Relaxed structures: P-3m1 Li2CeN2(10-11) on Pnma SrY2O4(100)

2 cells of Li2CeN2(10-11) on 1 of SrY2O4(100), with [1-210] along [010]; the film is strained by −4.6% and −4.8% in the plane and +4.9% along its normal. The learned potential PET-MAD placed the film on the substrate, for up to three pairs of terminations. DFT then relaxed up to 6 Å on each side of the interface, with the rest of the substrate held and the rest of the film rigid, and the same atoms of each slab alone.

The interface (18 Ce, 36 Li, 36 N, 32 O, 8 Sr and 16 Y atoms), relaxed in r2SCAN+rVV10:
146
Lattice="3.4038 0 0 0 11.8885 0 0 0 57.6" pbc="T T F"
Sr 2.556 1.918 6.518
O 0.852 3.631 6.756
O 0.85 0.224 7.421
Y 2.552 4.655 7.976
O 2.553 6.804 8.133
Y 2.554 10.604 8.14
O 0.852 9.457 8.757
O 2.553 2.528 8.954
Y 0.852 7.282 9.416
O 0.851 4.969 9.55
Y 0.852 1.358 9.611
O 2.551 11.655 10.026
O 2.553 8.057 10.932
Sr 2.554 4.231 11.298
Sr 0.851 10.018 11.306
O 0.851 2.064 11.695
O 0.851 5.712 12.546
Y 2.553 1.329 13.036
Y 2.553 7.259 13.042
O 2.553 10.966 13.064
O 0.851 8.517 13.665
O 2.553 3.371 13.963
O 0.851 0.922 14.565
Y 0.851 4.63 14.587
Y 0.851 10.559 14.593
O 2.553 6.177 15.083
O 2.553 9.801 15.936
Sr 2.553 1.783 16.345
Sr 0.851 7.727 16.299
O 0.851 3.857 16.708
O 0.851 0.233 17.561
Y 2.553 4.615 18.051
O 2.553 6.867 18.079
Y 2.553 10.574 18.057
O 0.851 9.315 18.681
O 2.553 2.573 18.978
Y 0.851 1.315 19.602
O 0.851 5.022 19.58
Y 0.851 7.273 19.608
O 2.553 11.656 20.098
O 2.544 7.969 20.994
Sr 0.896 10.129 21.254
Sr 2.502 4.135 21.381
O 0.899 2.097 21.721
O 0.788 5.686 22.707
O 2.716 10.989 22.962
Y 2.512 7.198 23.098
Y 2.669 1.376 23.155
O 0.842 8.443 23.767
O 2.439 3.465 23.884
Y 1.096 10.6 24.471
O 0.971 0.931 24.592
Y 0.71 4.509 24.712
O 2.37 6.082 25.41
O 2.82 10.056 25.803
Li 1.566 1.79 26.209
Sr 0.65 7.84 26.286
N 0.461 3.574 27.033
Ce 2.123 4.8 27.872
Ce 3.372 10.828 27.931
Li 0.116 1.8 28.147
N 1.77 0.555 28.242
N 1.745 9.265 28.326
N 0.253 6.406 28.51
Li 1.903 7.397 28.915
Li 0.134 8.542 29.253
Li 0.286 3.386 30.129
N 1.976 4.566 30.339
Li 1.823 9.605 30.27
N 0.119 10.677 30.611
Ce 1.853 0.381 30.788
Ce 0.244 6.1 30.865
N 1.922 7.737 31.139
N 0.2 1.891 31.313
Li 1.941 3.044 31.655
Li 0.158 8.962 31.681
Li 1.9 4.896 32.931
Li 0.198 10.84 32.931
N 1.901 0.17 33.323
N 0.199 6.114 33.323
Ce 0.197 1.729 33.683
Ce 1.899 7.673 33.683
N 1.898 3.289 34.044
N 0.197 9.233 34.044
Li 0.196 4.509 34.436
Li 1.898 10.454 34.436
Li 1.9 0.407 35.748
Li 0.198 6.351 35.748
N 0.199 1.626 36.14
N 1.901 7.57 36.14
Ce 1.899 3.185 36.499
Ce 0.197 9.129 36.499
N 0.197 4.744 36.861
N 1.898 10.689 36.861
Li 0.196 0.021 37.252
Li 1.898 5.965 37.252
Li 0.198 1.862 38.564
Li 1.9 7.807 38.564
N 1.901 3.081 38.956
N 0.199 9.025 38.956
Ce 0.197 4.64 39.316
Ce 1.899 10.584 39.316
N 0.197 0.256 39.677
N 1.898 6.2 39.677
Li 1.898 1.476 40.069
Li 0.196 7.42 40.069
Li 1.9 3.318 41.38
Li 0.198 9.262 41.38
N 0.199 4.537 41.772
N 1.901 10.481 41.772
Ce 0.197 0.151 42.132
Ce 1.899 6.096 42.132
N 1.898 1.711 42.493
N 0.197 7.655 42.493
Li 0.196 2.932 42.885
Li 1.898 8.876 42.885
Li 0.198 4.773 44.197
Li 1.9 10.718 44.197
N 0.199 0.048 44.589
N 1.901 5.992 44.589
Ce 1.899 1.607 44.948
Ce 0.197 7.551 44.948
N 0.197 3.167 45.309
N 1.898 9.111 45.309
Li 1.898 4.387 45.701
Li 0.196 10.331 45.701
Li 0.201 0.285 47.021
Li 1.903 6.229 47.021
N 1.901 1.476 47.366
N 0.2 7.42 47.366
Ce 0.199 3.054 47.711
Ce 1.901 8.998 47.711
N 1.902 4.59 48.088
N 0.2 10.534 48.088
Li 0.201 5.793 48.474
Li 1.903 11.737 48.474
Li 1.901 1.721 49.68
Li 0.2 7.665 49.68
N 0.204 2.942 50.107
N 1.906 8.887 50.107
Ce 1.904 4.495 50.526
Ce 0.202 10.44 50.526
N 1.899 0.036 50.672
N 0.197 5.98 50.672
Li 0.194 1.288 51.185
Li 1.896 7.232 51.185

The strained slab of P-3m1 Li2CeN2(10-11) alone (18 Ce, 36 Li and 36 N atoms), relaxed in r2SCAN+rVV10:
90
Lattice="3.4038 0 0 0 11.8885 0 0 0 38.4" pbc="T T F"
Li 1.906 2.026 7.275
Li 0.205 7.971 7.275
N 0.205 3.252 7.755
N 1.907 9.196 7.755
Ce 1.907 4.751 7.941
Ce 0.205 10.695 7.941
N 1.906 0.36 8.362
N 0.205 6.304 8.362
Li 0.205 1.557 8.774
Li 1.907 7.501 8.775
Li 0.205 3.451 9.945
Li 1.906 9.396 9.945
N 1.907 4.636 10.321
N 0.205 10.58 10.321
Ce 1.907 0.243 10.76
Ce 0.205 6.187 10.76
N 0.204 1.809 11.11
N 1.906 7.753 11.11
Li 1.906 3.001 11.453
Li 0.204 8.945 11.453
Li 1.907 4.873 12.824
Li 0.205 10.818 12.824
N 1.908 0.148 13.216
N 0.206 6.092 13.216
Ce 0.204 1.707 13.576
Ce 1.906 7.651 13.576
N 1.905 3.267 13.937
N 0.203 9.211 13.937
Li 0.203 4.487 14.329
Li 1.905 10.431 14.329
Li 1.907 0.385 15.64
Li 0.205 6.329 15.64
N 0.206 1.603 16.032
N 1.908 7.548 16.032
Ce 1.906 3.162 16.392
Ce 0.204 9.107 16.392
N 0.203 4.722 16.753
N 1.905 10.666 16.753
Li 1.905 5.942 17.145
Li 0.203 11.887 17.145
Li 0.205 1.84 18.457
Li 1.907 7.784 18.457
N 1.908 3.059 18.849
N 0.206 9.003 18.849
Ce 0.204 4.618 19.208
Ce 1.906 10.562 19.208
N 0.203 0.233 19.57
N 1.905 6.178 19.57
Li 1.905 1.454 19.962
Li 0.203 7.398 19.962
Li 1.907 3.296 21.273
Li 0.205 9.24 21.273
N 0.206 4.514 21.665
N 1.908 10.459 21.665
Ce 0.204 0.129 22.025
Ce 1.906 6.073 22.025
N 1.905 1.689 22.386
N 0.203 7.633 22.386
Li 0.203 2.909 22.778
Li 1.905 8.853 22.778
Li 0.205 4.751 24.09
Li 1.907 10.695 24.09
N 0.206 0.026 24.481
N 1.908 5.97 24.481
Ce 1.906 1.585 24.841
Ce 0.204 7.529 24.841
N 0.203 3.144 25.202
N 1.905 9.089 25.202
Li 1.905 4.365 25.594
Li 0.203 10.309 25.594
Li 0.208 0.263 26.914
Li 1.91 6.207 26.914
N 1.908 1.454 27.259
N 0.206 7.398 27.259
Ce 0.206 3.031 27.604
Ce 1.908 8.975 27.604
N 1.909 4.568 27.981
N 0.207 10.512 27.981
Li 0.207 5.77 28.367
Li 1.909 11.715 28.367
Li 1.908 1.699 29.573
Li 0.206 7.643 29.573
N 0.211 2.92 30
N 1.913 8.864 30
Ce 1.911 4.473 30.419
Ce 0.209 10.417 30.419
N 1.905 0.013 30.565
N 0.204 5.958 30.565
Li 0.2 1.266 31.078
Li 1.902 7.21 31.078
